Relaxed surfaces of MoNbSe (P4/nmm)

Miller indices refer to the conventional cell with roughly a = 3.3 Å, c = 9.9 Å. A slab's termination, or an adsorbate's site, needn't be the most stable one. Unless it was free, the lattice is the bulk crystal's, which may come from another functional.

A (001) slab (4 Mo, 4 Nb and 4 Se atoms), relaxed in r2SCAN+rVV10:
12
Lattice="3.3211 0 0 0 3.3211 0 0 0 31.8213" pbc="T T F"
Se 0.83 0.83 7.376
Nb 2.491 2.491 8.613
Mo 0.83 0.83 10.189
Mo 2.491 2.491 11.633
Nb 0.83 0.83 13.219
Se 2.491 2.491 14.447
Se 0.83 0.83 17.374
Nb 2.491 2.491 18.602
Mo 0.83 0.83 20.188
Mo 2.491 2.491 21.632
Nb 0.83 0.83 23.208
Se 2.491 2.491 24.445
